Relaxed surfaces of C3Hf4ZnTe (P21/m)

Miller indices refer to the conventional cell with roughly a = 5.7 Å, b = 3.3 Å, c = 15.1 Å, beta = 97.5°. A slab's termination, or an adsorbate's site, needn't be the most stable one. Unless it was free, the lattice is the bulk crystal's, which may come from another functional.

A (001) slab (6 C, 8 Hf, 2 Te and 2 Zn atoms), relaxed in r2SCAN:
18
Lattice="3.3821 0 0 0 5.7149 0 0 0 27.1081" pbc="T T F"
Te 0.846 5.293 7.407
Zn 2.537 2.23 7.693
Hf 0.846 1.417 9.741
Hf 2.537 4.288 9.671
C 0.846 3.348 10.83
C 2.537 0.467 10.852
Hf 2.537 2.383 12.277
Hf 0.846 5.229 12.274
C 0.846 1.434 13.555
C 2.537 4.281 13.553
Hf 2.537 0.486 14.834
Hf 0.846 3.332 14.831
C 2.537 2.367 16.278
C 0.846 5.248 16.256
Hf 0.846 1.427 17.437
Hf 2.537 4.298 17.367
Zn 0.846 3.485 19.415
Te 2.537 0.421 19.701

A (11-1) slab (24 C, 32 Hf, 8 Te and 8 Zn atoms), relaxed in r2SCAN:
72
Lattice="6.6407 0 0 -3.3662 14.8324 0 0 0 28.429" pbc="T T F"
Hf 2.328 11.195 7.601
Hf -0.968 11.142 7.689
C -2.638 12.297 8.304
C 0.666 12.308 8.321
Te -0.865 6.567 8.552
Te 2.553 8.958 9.204
Hf -0.98 13.703 9.366
Hf 2.334 13.69 9.369
Zn -0.906 8.935 9.466
C 0.719 0.247 9.992
C 4.036 0.242 9.993
Zn 0.762 6.143 10.414
Hf 0.697 11.197 10.387
Hf 4.012 11.23 10.406
Hf 2.379 1.579 10.85
Hf 5.696 1.573 10.847
C -0.975 12.477 11.269
C 2.334 12.481 11.255
C 0.717 3.093 11.485
C 4.032 3.115 11.513
Hf -2.64 13.963 12.084
Hf 0.665 13.963 12.079
Hf -0.926 4.355 12.203
Hf 2.353 4.365 12.197
Te 0.661 9.234 12.493
Te 4.078 6.68 12.609
Zn 3.888 9.296 12.617
C 2.372 0.577 12.812
C 5.69 0.576 12.812
Zn 0.748 6.614 12.973
Hf -0.991 11.514 13.314
Hf 2.325 11.561 13.291
Hf 0.707 1.981 13.592
Hf 4.029 1.993 13.585
C -2.657 12.802 14.132
C 0.655 12.791 14.12
C 2.37 3.563 14.309
C 5.682 3.552 14.297
Hf -1.004 14.36 14.844
Hf 2.319 14.372 14.837
Hf 0.7 4.793 15.138
Hf 4.017 4.839 15.115
Zn 2.277 9.739 15.456
C 0.701 0.946 15.617
C 4.02 0.944 15.617
Zn -0.863 7.057 15.812
Te -1.053 9.673 15.82
Te 2.364 7.119 15.936
Hf -2.689 11.999 16.226
Hf 0.672 11.989 16.232
Hf 2.36 2.391 16.35
Hf 5.666 2.39 16.345
C -1.007 13.239 16.916
C 2.308 13.26 16.944
C 0.692 3.872 17.174
C 4.001 3.876 17.16
Hf -2.671 14.78 17.582
Hf 0.646 14.774 17.579
Hf -0.987 5.124 18.023
Hf 2.328 5.157 18.042
Zn 2.264 10.211 18.015
C 2.355 1.279 18.436
C 5.672 1.274 18.437
Zn 3.931 7.419 18.963
Hf 0.691 2.664 19.06
Hf 4.005 2.65 19.063
Te 0.472 7.395 19.225
Te 3.89 9.786 19.877
C 2.359 4.046 20.108
C 5.663 4.056 20.125
Hf 3.994 5.211 20.74
Hf 0.697 5.159 20.828

A (101) slab (18 C, 24 Hf, 6 Te and 6 Zn atoms), relaxed in r2SCAN:
54
Lattice="3.3821 0 0 0 16.5645 0 0 0 29.2478" pbc="T T F"
Zn 0.846 7.639 7.439
Hf 2.537 9.979 7.63
C 0.846 11.33 7.847
Hf 2.537 13.032 8.241
C 0.846 14.566 8.34
C 0.846 1.23 8.749
Te 0.846 5.035 8.654
Hf 2.537 16.121 8.673
Hf 2.537 2.639 8.999
Te 2.537 8.746 10.15
Hf 0.846 11.143 10.163
C 2.537 12.635 10.418
Hf 0.846 14.293 10.673
C 2.537 15.891 10.853
Hf 0.846 0.876 11.11
C 2.537 2.607 11.208
Zn 2.537 6.354 11.321
Hf 0.846 4.026 11.532
Hf 2.537 12.483 12.636
Zn 0.846 10.185 12.815
C 0.846 13.934 12.99
Hf 2.537 15.622 13.153
C 0.846 0.652 13.375
Hf 2.537 2.216 13.596
C 0.846 3.941 13.735
Te 0.846 7.788 13.929
Hf 2.537 5.39 14.036
Hf 0.846 13.805 15.212
Te 2.537 11.407 15.319
C 2.537 15.254 15.513
Hf 0.846 0.415 15.652
C 2.537 1.979 15.873
Hf 0.846 3.573 16.094
C 2.537 5.262 16.258
Zn 2.537 9.01 16.433
Hf 0.846 6.713 16.612
Hf 2.537 15.17 17.716
Zn 0.846 12.841 17.926
C 0.846 0.023 18.04
Hf 2.537 1.754 18.137
C 0.846 3.304 18.395
Hf 2.537 4.902 18.575
C 0.846 6.56 18.83
Hf 2.537 8.052 19.085
Te 0.846 10.449 19.098
Hf 0.846 16.556 20.249
C 2.537 1.401 20.499
Hf 0.846 3.074 20.575
Te 2.537 14.16 20.594
C 2.537 4.63 20.908
Hf 0.846 6.163 21.007
C 2.537 7.865 21.401
Hf 0.846 9.216 21.618
Zn 2.537 11.556 21.809

A (21-2) slab (30 C, 40 Hf, 10 Te and 10 Zn atoms), relaxed in r2SCAN:
90
Lattice="8.8552 0 0 2.4556 14.9897 0 0 0 25.2848" pbc="T T F"
Te 4.189 5.204 6.94
Zn 3.687 7.879 7.467
Hf 10.156 10.223 7.818
C 8.51 11.531 7.872
Hf 6.603 12.942 8.005
C 4.737 14.27 8.006
Hf 0.455 0.6 8.138
C 7.461 2.03 8.062
Hf 5.663 3.116 8.096
Te 6.772 8.282 8.081
Hf 4.491 10.305 8.738
C 2.643 11.471 8.839
Zn 6.126 5.757 8.982
C 7.78 14.353 9.005
C 1.578 2.152 9.132
Hf 9.63 12.99 9.073
Hf 3.433 0.69 9.178
Hf 8.579 3.4 9.188
Te 1.196 5.862 9.494
Hf 7.739 10.594 9.68
C 5.851 11.793 9.768
Hf 3.981 13.232 9.877
C 10.978 14.616 9.936
C 4.773 2.44 9.98
Hf 6.644 0.932 10.051
Hf 2.889 3.627 10.122
Zn 9.4 8.396 10.057
Te 4.064 8.601 10.847
Hf 2.07 10.78 10.917
C 9.03 12.023 10.983
Hf 7.155 13.48 11.074
C 5.275 14.842 11.092
Hf 0.939 1.215 11.181
C 7.931 2.719 11.178
Hf 6.016 3.877 11.206
Zn 4.042 5.991 11.238
Hf 5.24 11.09 11.878
Zn 7.013 8.931 11.953
C 3.331 12.256 12.015
C 5.99 0.107 12.113
Te 7.333 6.328 12.056
Hf 10.33 13.721 12.093
Hf 4.105 1.445 12.212
C 2.244 2.931 12.179
Hf 9.227 4.17 12.321
Hf 8.356 11.243 12.964
C 6.484 12.482 13.106
Hf 4.622 13.968 13.072
C 0.282 0.316 13.172
Hf 7.253 1.692 13.192
Te 10.249 9.085 13.229
C 5.397 3.157 13.27
Zn 1.714 6.482 13.332
Hf 3.487 4.323 13.406
Zn 4.685 9.422 14.047
Hf 2.711 11.536 14.079
C 9.652 12.694 14.107
Hf 7.788 14.198 14.104
C 3.453 0.571 14.193
Hf 1.572 1.933 14.211
C 8.552 3.39 14.302
Hf 6.658 4.633 14.367
Te 4.663 6.811 14.438
Zn 8.183 7.017 15.228
Hf 5.838 11.786 15.162
Hf 10.939 14.481 15.233
C 6.605 0.797 15.349
C 3.954 12.973 15.305
Hf 4.747 2.181 15.408
C 2.877 3.62 15.517
Hf 0.989 4.819 15.605
Te 7.531 9.551 15.791
Hf 9.004 12.013 16.096
Hf 5.295 14.723 16.106
Hf 7.952 2.423 16.212
C 7.149 13.261 16.153
C 0.948 1.06 16.279
Zn 2.602 9.656 16.303
C 6.085 3.942 16.445
Hf 4.236 5.108 16.547
Hf 8.272 14.813 17.147
Te 1.955 7.131 17.204
Hf 3.065 12.297 17.189
C 10.121 13.383 17.223
C 3.99 1.143 17.279
Hf 2.124 2.471 17.279
C 9.073 3.882 17.413
Hf 7.427 5.19 17.467
Zn 5.04 7.534 17.817
Te 4.538 10.209 18.345

A (21-3) slab (30 C, 40 Hf, 10 Te and 10 Zn atoms), relaxed in r2SCAN:
90
Lattice="8.8552 0 0 -0.1279 15.561 0 0 0 25.0804" pbc="T T F"
Te 2.103 9.101 6.974
Hf 0.61 4.121 7.686
C 2.281 2.948 7.763
Hf 4.148 1.532 8.037
C 5.951 0.206 8.093
Zn 4.473 9.558 8.197
Te 5.132 6.806 8.266
Zn 1.19 6.948 8.302
C 0.695 13.045 8.342
Hf 7.687 14.444 8.275
Hf 2.313 11.674 8.383
Hf 3.453 4.468 8.698
C 5.273 3.195 8.811
Hf 7.121 1.769 9.037
C 0.147 0.42 9.062
Te 7.753 9.89 9.147
C 3.711 13.071 9.333
Hf 1.868 14.629 9.306
Hf 5.555 11.922 9.393
C 8.476 3.622 9.553
Hf 6.583 4.793 9.628
C 3.343 0.81 9.937
Hf 1.477 2.122 9.865
Hf 5.071 14.995 10.091
Zn 7.591 7.432 10.218
C 6.915 13.556 10.194
Hf -0.061 12.378 10.268
Hf 0.855 5.22 10.57
C 2.779 4.061 10.751
Zn 1.514 10.267 10.827
Te 2.296 7.739 10.945
Hf 4.625 2.564 10.959
C 6.504 1.208 11.054
Hf 8.247 15.435 11.222
C 1.266 13.975 11.336
Hf 3.14 12.711 11.452
C 5.932 4.39 11.714
Hf 4.078 5.638 11.708
Te 5.11 10.606 11.804
Hf 7.805 2.943 11.947
C 0.823 1.611 12.02
Hf 2.705 0.236 12.208
Zn 5.37 8.064 12.32
C 4.415 14.328 12.347
Hf 6.322 13.169 12.412
C 0.25 4.802 12.733
Hf 7.198 5.961 12.668
Zn 8.15 11.067 12.761
Hf 2.088 3.333 12.873
Hf 5.844 0.627 13.133
C 3.97 1.958 13.06
Te 8.411 8.524 13.276
Hf 0.588 13.492 13.372
C 7.588 14.74 13.366
Hf 1.525 6.42 13.629
C 3.399 5.155 13.745
Hf 5.274 3.696 13.859
C 7.144 2.361 14.026
Hf 0.168 1.006 14.121
Te 2.369 11.391 14.135
Zn 3.151 8.864 14.253
C 1.886 15.069 14.329
Hf 3.81 13.91 14.51
Hf 4.726 6.752 14.812
C 6.605 5.575 14.887
Zn 5.929 11.698 14.862
Hf 8.449 4.136 14.989
C 1.45 2.759 15.143
Hf 3.316 1.447 15.215
Hf 6.938 14.337 15.452
C 5.045 15.508 15.527
C 0.955 6.059 15.747
Hf 7.966 7.208 15.687
Hf 2.797 4.501 15.775
Te 5.768 9.24 15.934
Hf 6.527 1.801 16.043
C 4.646 3.149 16.018
C 8.375 0.374 16.27
Hf 1.212 14.662 16.382
C 3.97 6.086 16.739
Hf 2.353 7.456 16.697
Hf 5.834 4.686 16.805
Zn 3.475 12.182 16.778
Te 8.388 12.324 16.815
Zn 0.192 9.572 16.883
Hf 0.645 2.037 17.044
C 7.697 3.363 16.987
C 2.512 0.621 17.317
Hf 4.055 15.009 17.395
Te 2.562 10.029 18.107

A (203) slab (30 C, 40 Hf, 10 Te and 10 Zn atoms), relaxed in r2SCAN:
90
Lattice="3.3821 0 0 0 36.1179 0 0 0 27.3956" pbc="T T F"
Te 0.846 4.438 7.263
C 0.846 0.675 7.922
Hf 2.537 28.939 7.935
Hf 2.537 2.111 7.959
Zn 0.846 26.606 8.026
C 0.846 30.304 7.99
C 0.846 33.554 8.012
Hf 2.537 32.032 8.142
Hf 2.537 35.137 8.103
Zn 2.537 5.982 9.574
Te 0.846 24.223 9.574
C 2.537 2.391 10.151
Hf 0.846 3.836 10.231
Zn 0.846 10.282 10.214
Hf 2.537 12.599 10.219
C 0.846 20.461 10.172
Hf 2.537 21.891 10.225
Hf 0.846 0.679 10.31
C 0.846 13.965 10.26
C 0.846 17.213 10.269
Hf 0.846 30.445 10.317
C 2.537 35.228 10.296
Hf 2.537 15.69 10.41
Hf 2.537 18.798 10.359
C 2.537 31.954 10.361
Hf 0.846 33.628 10.362
Te 2.537 28.085 10.591
Te 0.846 8.019 11.962
Zn 2.537 25.923 12.068
C 0.846 4.132 12.413
C 2.537 22.177 12.414
Hf 2.537 2.39 12.547
Hf 2.537 5.619 12.468
Hf 0.846 23.646 12.536
C 0.846 0.807 12.574
Hf 0.846 14.108 12.582
C 2.537 15.616 12.641
Hf 0.846 17.295 12.62
C 2.537 18.884 12.553
Hf 0.846 20.468 12.559
Hf 2.537 32.128 12.583
Hf 2.537 35.31 12.61
C 0.846 33.619 12.712
Te 2.537 11.751 12.885
Zn 0.846 29.904 13.107
Zn 2.537 9.531 14.289
Te 0.846 27.684 14.511
C 2.537 5.816 14.683
Hf 0.846 0.927 14.848
C 2.537 2.51 14.822
Hf 0.846 4.125 14.785
Hf 0.846 7.307 14.812
Hf 2.537 18.967 14.836
C 0.846 20.551 14.842
Hf 2.537 22.14 14.776
C 0.846 23.82 14.755
Hf 2.537 25.327 14.813
Hf 2.537 15.79 14.859
Hf 0.846 33.816 14.928
C 0.846 17.259 14.981
C 2.537 35.303 14.983
Zn 0.846 13.512 15.328
Te 2.537 31.416 15.433
Te 0.846 11.35 16.805
Hf 2.537 5.807 17.034
C 0.846 7.481 17.034
Hf 0.846 20.637 17.037
Hf 0.846 23.745 16.986
Hf 2.537 2.639 17.086
C 0.846 4.207 17.1
Hf 2.537 8.99 17.078
C 2.537 22.222 17.126
C 2.537 25.47 17.135
C 0.846 0.926 17.245
Hf 0.846 17.544 17.171
C 2.537 18.974 17.224
Hf 0.846 26.837 17.177
Zn 2.537 29.153 17.182
Hf 2.537 35.599 17.165
Te 2.537 15.212 17.822
Zn 0.846 33.454 17.822
Hf 0.846 4.298 19.292
Hf 0.846 7.403 19.253
Hf 0.846 1.206 19.437
C 2.537 5.881 19.384
C 2.537 9.131 19.405
Zn 2.537 12.83 19.37
C 2.537 2.642 19.474
Hf 0.846 10.496 19.461
Te 2.537 34.997 20.132

A (302) slab (36 C, 48 Hf, 12 Te and 12 Zn atoms), relaxed in r2SCAN:
108
Lattice="3.3821 0 0 0 47.3356 0 0 0 27.4275" pbc="T T F"
Zn 0.846 8.156 7.49
Hf 2.537 10.464 7.728
C 0.846 11.783 8.101
Te 0.846 5.589 8.297
Hf 2.537 13.418 8.658
Hf 0.846 42.338 8.681
C 0.846 14.929 8.894
C 2.537 43.608 8.928
Zn 0.846 24.565 9.003
Hf 2.537 16.443 9.369
Hf 2.537 26.848 9.475
C 0.846 18.1 9.597
Hf 0.846 45.229 9.595
C 0.846 28.165 9.846
C 2.537 46.722 9.819
Te 0.846 21.892 9.941
Hf 2.537 19.474 10
Te 2.537 8.973 10.132
Hf 0.846 0.882 10.276
Hf 0.846 11.345 10.374
Hf 2.537 29.796 10.417
C 2.537 2.545 10.478
Zn 2.537 6.279 10.659
C 0.846 31.309 10.656
Hf 0.846 3.926 10.775
C 2.537 12.795 10.799
Zn 0.846 40.79 10.946
Hf 2.537 32.818 11.133
Hf 0.846 14.429 11.191
Hf 2.537 43.14 11.211
C 0.846 34.476 11.36
C 2.537 15.988 11.517
Te 0.846 38.242 11.72
Te 2.537 25.373 11.845
Hf 2.537 35.843 11.765
C 0.846 44.582 11.762
Hf 0.846 17.521 11.913
Hf 0.846 27.731 12.133
Hf 2.537 46.208 12.13
C 2.537 19.213 12.193
C 0.846 0.471 12.426
C 2.537 29.177 12.563
Hf 0.846 20.606 12.673
Hf 2.537 2.036 12.771
Zn 2.537 22.928 12.782
Zn 0.846 10.07 12.867
C 0.846 3.745 13.03
Hf 2.537 12.422 12.987
Hf 0.846 30.808 12.953
C 2.537 32.367 13.282
Hf 2.537 5.181 13.422
C 0.846 13.813 13.471
Te 0.846 7.573 13.665
Hf 2.537 15.508 13.75
Hf 0.846 33.9 13.678
Te 2.537 41.834 13.762
C 2.537 35.594 13.956
Hf 0.846 44.226 14.006
C 0.846 17.041 14.145
Hf 0.846 36.986 14.44
C 2.537 45.662 14.398
Hf 2.537 18.599 14.474
Zn 0.846 26.48 14.645
Zn 2.537 39.337 14.561
Hf 0.846 0.035 14.657
Hf 2.537 28.802 14.755
C 0.846 20.23 14.865
C 2.537 1.601 15.002
C 0.846 30.194 15.235
Hf 0.846 3.2 15.298
Hf 2.537 21.676 15.294
Hf 2.537 31.886 15.514
Te 0.846 24.034 15.582
C 2.537 4.826 15.665
Te 2.537 11.165 15.708
Hf 0.846 13.565 15.663
C 0.846 33.419 15.91
C 2.537 14.931 16.068
Hf 0.846 6.267 16.216
Hf 2.537 34.978 16.237
Hf 0.846 16.59 16.295
Zn 2.537 8.618 16.482
C 0.846 36.612 16.628
Hf 2.537 45.482 16.653
C 2.537 18.099 16.771
Zn 0.846 43.128 16.768
C 0.846 46.863 16.95
Hf 0.846 19.611 17.011
Hf 2.537 38.062 17.054
Hf 2.537 1.19 17.152
Te 0.846 40.434 17.296
Hf 0.846 29.934 17.427
Te 2.537 27.515 17.487
C 0.846 2.686 17.608
C 2.537 21.243 17.582
Hf 2.537 4.179 17.832
C 2.537 31.307 17.831
Hf 0.846 22.56 17.952
Hf 0.846 32.964 18.059
Zn 2.537 24.843 18.425
C 0.846 5.799 18.5
C 2.537 34.478 18.534
Hf 2.537 7.07 18.746
Hf 0.846 35.989 18.769
Te 2.537 43.818 19.13
C 2.537 37.624 19.326
Hf 0.846 38.943 19.699
Zn 2.537 41.251 19.937

A (203) slab (30 C, 40 Hf, 10 Te and 10 Zn atoms), relaxed in r2SCAN:
90
Lattice="3.3821 0 0 0 36.1179 0 0 0 25.1296" pbc="T T F"
Te 0.846 20.504 6.437
C 0.846 16.79 7.347
Hf 2.537 18.219 7.269
Te 2.537 24.955 7.329
Zn 2.537 2.177 7.55
Hf 2.537 15.146 7.648
C 0.846 13.562 7.671
Hf 2.537 8.955 7.927
C 0.846 10.314 7.899
Hf 2.537 12.054 7.923
Zn 0.846 6.615 7.996
Hf 0.846 0.095 8.466
C 2.537 34.812 8.514
Zn 2.537 22.573 8.645
Hf 0.846 33.141 8.834
C 2.537 31.576 8.862
Hf 0.846 26.924 9.005
C 2.537 28.327 9.063
Hf 0.846 30.051 9.096
C 2.537 18.696 9.422
Hf 0.846 20.156 9.407
Hf 0.846 16.971 9.722
Te 0.846 4.384 9.836
C 2.537 15.405 9.828
Hf 0.846 13.806 10.013
C 2.537 12.138 10.14
Hf 0.846 10.632 10.21
C 0.846 0.583 10.628
Hf 2.537 2.056 10.588
Te 2.537 8.286 10.629
Te 0.846 24.097 10.721
Hf 2.537 34.998 10.898
C 0.846 33.425 11.015
Hf 2.537 31.817 11.19
C 0.846 30.13 11.334
Hf 2.537 28.611 11.353
C 0.846 20.514 11.598
Hf 2.537 21.994 11.576
Zn 0.846 26.446 11.723
Hf 2.537 18.834 11.831
C 0.846 17.248 11.973
Zn 2.537 6.093 12.069
Hf 2.537 15.649 12.127
Hf 2.537 12.467 12.345
C 0.846 13.965 12.369
C 2.537 2.435 12.76
Hf 0.846 3.933 12.785
Hf 0.846 0.751 13.003
Zn 0.846 10.307 13.06
C 2.537 35.27 13.157
Hf 0.846 33.684 13.299
Zn 2.537 26.072 13.406
C 2.537 32.004 13.531
Hf 0.846 30.524 13.553
C 2.537 22.389 13.796
Hf 0.846 23.908 13.776
Hf 0.846 20.701 13.94
C 2.537 19.094 14.114
Hf 0.846 17.52 14.232
Te 2.537 28.421 14.409
Te 0.846 8.115 14.501
Hf 0.846 14.345 14.542
C 2.537 15.817 14.502
Hf 2.537 5.769 14.92
C 0.846 4.262 14.99
Hf 2.537 2.594 15.116
C 0.846 0.995 15.302
Te 2.537 12.017 15.294
Hf 2.537 35.547 15.408
Hf 2.537 32.362 15.723
C 0.846 33.822 15.708
Hf 2.537 22.467 16.033
C 0.846 24.191 16.066
Hf 2.537 25.594 16.125
Hf 2.537 19.377 16.295
C 0.846 20.942 16.268
Zn 0.846 29.945 16.485
C 0.846 17.706 16.616
Hf 2.537 16.305 16.664
Zn 2.537 9.785 17.133
Hf 0.846 4.347 17.206
C 2.537 6.086 17.231
Hf 0.846 7.446 17.203
Hf 0.846 1.255 17.481
C 2.537 2.838 17.459
Zn 0.846 14.223 17.58
Te 0.846 27.563 17.801
C 2.537 35.728 17.783
Hf 0.846 34.299 17.86
Te 2.537 32.014 18.693

A (103) slab (18 C, 24 Hf, 6 Te and 6 Zn atoms), relaxed in r2SCAN:
54
Lattice="3.3821 0 0 0 24.0693 0 0 0 28.6126" pbc="T T F"
Te 0.846 2.875 7.327
Hf 2.537 0.88 8.718
Zn 2.537 5.065 9.053
C 0.846 23.577 9.139
Hf 2.537 22.063 9.839
Hf 0.846 3.233 10.331
C 0.846 20.539 10.26
Te 0.846 7.745 10.598
C 2.537 1.837 10.71
Hf 2.537 19.144 10.879
C 0.846 17.472 11.3
Hf 0.846 0.266 11.402
Hf 2.537 16.148 11.63
Zn 0.846 13.868 11.777
Hf 2.537 5.632 11.887
C 2.537 22.843 11.889
C 0.846 4.202 12.306
Zn 2.537 9.793 12.321
Hf 0.846 21.351 12.468
Hf 2.537 2.594 12.983
C 2.537 19.759 13.007
C 0.846 1.103 13.51
Hf 0.846 18.32 13.456
Hf 0.846 7.952 13.554
C 2.537 6.504 13.927
Hf 2.537 23.654 14.056
Te 0.846 12.491 14.191
Te 2.537 16.103 14.422
Hf 0.846 4.94 14.556
C 0.846 22.09 14.686
C 2.537 3.421 15.102
Hf 2.537 20.642 15.059
Hf 2.537 10.274 15.156
Hf 0.846 1.931 15.629
C 0.846 8.834 15.606
Hf 2.537 7.242 16.145
C 2.537 0.322 16.306
Zn 0.846 18.8 16.291
C 0.846 5.75 16.724
Hf 0.846 22.962 16.726
Zn 2.537 14.726 16.836
Hf 0.846 12.445 16.983
Hf 2.537 4.258 17.21
C 2.537 11.122 17.312
Hf 0.846 9.45 17.734
C 0.846 2.688 17.903
Te 2.537 20.849 18.015
Hf 2.537 1.291 18.282
C 2.537 8.055 18.352
Hf 0.846 6.53 18.773
C 2.537 5.016 19.474
Zn 0.846 23.528 19.56
Hf 0.846 3.644 19.894
Te 2.537 1.649 21.285

A (103) slab (30 C, 40 Hf, 10 Te and 10 Zn atoms), relaxed in r2SCAN:
90
Lattice="3.3821 0 0 0 24.0693 0 0 0 35.5958" pbc="T T F"
Te 0.846 3.201 7.418
Hf 2.537 1.139 8.703
C 0.846 23.814 9.049
Zn 2.537 5.322 9.261
Hf 2.537 22.259 9.665
C 0.846 20.704 10.004
Hf 0.846 3.416 10.431
Hf 2.537 19.269 10.551
C 2.537 2.006 10.739
Te 0.846 7.904 10.909
C 0.846 17.555 10.903
Hf 0.846 0.391 11.347
Hf 2.537 16.238 11.265
C 2.537 22.948 11.75
Zn 0.846 14.028 11.981
Hf 2.537 5.736 12.107
Hf 0.846 21.422 12.242
C 0.846 4.29 12.461
Zn 2.537 9.845 12.718
C 2.537 19.809 12.7
Hf 2.537 2.65 13.053
Hf 0.846 18.35 13.087
C 0.846 1.135 13.495
Hf 0.846 7.948 13.882
Hf 2.537 23.66 13.954
Te 2.537 16.168 14.076
C 2.537 6.522 14.193
Te 0.846 12.394 14.362
C 0.846 22.057 14.501
Hf 0.846 4.911 14.762
Hf 2.537 20.592 14.778
C 2.537 3.388 15.212
Hf 2.537 10.259 15.556
Hf 0.846 1.862 15.666
C 0.846 8.816 15.915
Zn 0.846 18.575 15.893
Zn 2.537 14.474 16.138
C 2.537 0.236 16.235
Hf 2.537 7.18 16.492
Hf 0.846 22.865 16.575
C 0.846 5.655 16.942
Hf 0.846 12.501 17.322
Hf 2.537 4.127 17.393
C 2.537 11.06 17.628
Te 2.537 20.729 17.659
Te 0.846 16.913 17.937
C 0.846 2.513 17.967
Hf 0.846 9.446 18.202
Hf 2.537 1.072 18.274
C 2.537 7.918 18.653
Hf 2.537 14.777 19.021
Hf 0.846 6.393 19.104
C 0.846 13.337 19.361
Zn 0.846 23.168 19.458
C 2.537 4.757 19.681
Zn 2.537 19.067 19.703
Hf 2.537 11.711 19.93
Hf 0.846 3.314 20.04
C 0.846 10.185 20.384
Hf 2.537 8.662 20.834
Hf 0.846 17.05 20.818
C 2.537 15.586 21.095
Te 2.537 1.179 21.234
C 0.846 7.051 21.403
Te 0.846 21.474 21.52
Hf 0.846 13.982 21.642
Hf 2.537 5.625 21.714
C 2.537 12.438 22.101
Hf 0.846 10.923 22.543
Hf 2.537 19.293 22.509
Zn 0.846 3.728 22.878
C 0.846 17.834 22.896
C 2.537 9.283 23.135
Hf 2.537 16.22 23.354
Hf 0.846 7.837 23.488
Zn 2.537 23.614 23.615
C 0.846 14.694 23.846
Hf 2.537 13.182 24.249
Hf 0.846 21.404 24.33
Te 2.537 5.669 24.687
C 2.537 20.087 24.693
C 0.846 11.567 24.857
Hf 0.846 18.373 25.044
Hf 2.537 10.157 25.165
C 2.537 16.939 25.592
Hf 0.846 15.383 25.931
Zn 0.846 8.251 26.334
C 2.537 13.828 26.547
Hf 0.846 12.434 26.892
Te 2.537 10.372 28.178

A (102) slab (18 C, 24 Hf, 6 Te and 6 Zn atoms), relaxed in r2SCAN:
54
Lattice="3.3821 0 0 0 19.8544 0 0 0 28.0173" pbc="T T F"
Te 0.846 3.965 7.302
Hf 2.537 1.73 8.254
C 0.846 0.298 8.377
Hf 2.537 18.528 8.743
C 0.846 16.944 8.831
Hf 2.537 15.447 9.134
C 0.846 13.71 9.181
Hf 2.537 12.35 9.277
Zn 2.537 5.756 9.424
Zn 0.846 10.042 9.528
Hf 0.846 3.697 10.319
C 2.537 2.253 10.401
Hf 0.846 0.569 10.75
C 2.537 18.865 10.911
Hf 0.846 17.284 11.159
C 2.537 15.621 11.346
Hf 0.846 14.119 11.475
Te 0.846 8.037 11.572
Te 2.537 11.809 12.022
Hf 2.537 5.716 12.344
C 0.846 4.232 12.455
Hf 2.537 2.519 12.783
C 0.846 0.949 12.986
Hf 2.537 19.205 13.203
Hf 2.537 16.042 13.535
C 0.846 17.537 13.494
Zn 2.537 9.802 13.712
Zn 0.846 13.892 14.305
C 2.537 6.157 14.523
Hf 0.846 7.652 14.483
Hf 0.846 4.49 14.814
C 2.537 2.891 15.031
Hf 0.846 1.321 15.234
C 2.537 19.462 15.562
Hf 0.846 17.979 15.674
Te 0.846 11.885 15.995
Te 2.537 15.657 16.445
Hf 2.537 9.575 16.542
C 0.846 8.073 16.671
Hf 2.537 6.41 16.858
C 0.846 4.83 17.106
Hf 2.537 3.27 17.267
C 0.846 1.587 17.616
Hf 2.537 0.143 17.698
Zn 2.537 13.652 18.489
Zn 0.846 17.938 18.593
Hf 0.846 11.344 18.74
C 2.537 9.984 18.836
Hf 0.846 8.247 18.883
C 2.537 6.75 19.186
Hf 0.846 5.166 19.274
C 2.537 3.542 19.64
Hf 0.846 2.11 19.764
Te 2.537 19.73 20.715

A (201) slab (24 C, 32 Hf, 8 Te and 8 Zn atoms), relaxed in r2SCAN:
72
Lattice="3.3821 0 0 0 30.9175 0 0 0 26.6082" pbc="T T F"
Zn 0.846 8.313 7.478
Hf 2.537 10.603 7.85
Hf 0.846 26.071 7.927
Te 0.846 5.71 8.146
C 2.537 27.325 8.248
C 0.846 11.896 8.303
Hf 2.537 13.494 8.955
Hf 0.846 28.903 9.009
C 0.846 14.989 9.278
C 2.537 30.378 9.319
Hf 2.537 16.466 9.841
Hf 0.846 0.927 9.862
Zn 0.846 24.404 10.099
C 2.537 2.571 10.161
Te 2.537 8.981 10.167
C 0.846 18.106 10.165
Hf 0.846 3.931 10.537
Zn 2.537 6.279 10.549
Hf 0.846 11.329 10.545
Hf 2.537 26.727 10.501
Hf 2.537 19.446 10.65
Te 0.846 21.835 10.746
C 2.537 12.75 11.056
C 0.846 28.132 11.136
Hf 0.846 14.356 11.542
Hf 2.537 29.733 11.597
C 0.846 0.392 11.985
C 2.537 15.892 11.961
Hf 2.537 1.933 12.421
Hf 0.846 17.397 12.447
C 0.846 3.621 12.779
C 2.537 19.07 12.824
Zn 0.846 9.919 12.963
Te 2.537 25.284 12.976
Hf 2.537 12.251 13.218
Hf 2.537 5.031 13.252
Hf 0.846 20.429 13.39
Hf 0.846 27.649 13.356
Te 0.846 7.396 13.632
Zn 2.537 22.761 13.645
C 0.846 13.61 13.784
C 2.537 29.059 13.83
Hf 2.537 15.283 14.161
Hf 0.846 30.747 14.187
C 2.537 1.37 14.623
C 0.846 16.788 14.647
Hf 0.846 2.947 15.011
Hf 2.537 18.324 15.066
C 2.537 4.548 15.472
C 0.846 19.93 15.553
Te 2.537 10.845 15.862
Hf 0.846 13.234 15.958
Hf 0.846 5.953 16.107
Hf 2.537 21.351 16.063
Zn 0.846 26.401 16.059
Hf 2.537 28.749 16.071
C 2.537 14.574 16.444
Te 0.846 23.699 16.441
C 0.846 30.109 16.448
Zn 2.537 8.276 16.509
Hf 2.537 0.836 16.746
Hf 0.846 16.214 16.767
C 0.846 2.302 17.289
C 2.537 17.691 17.33
Hf 2.537 3.777 17.599
Hf 0.846 19.186 17.653
C 2.537 20.784 18.305
C 0.846 5.355 18.36
Te 2.537 26.97 18.462
Hf 2.537 6.609 18.681
Hf 0.846 22.077 18.758
Zn 2.537 24.367 19.13
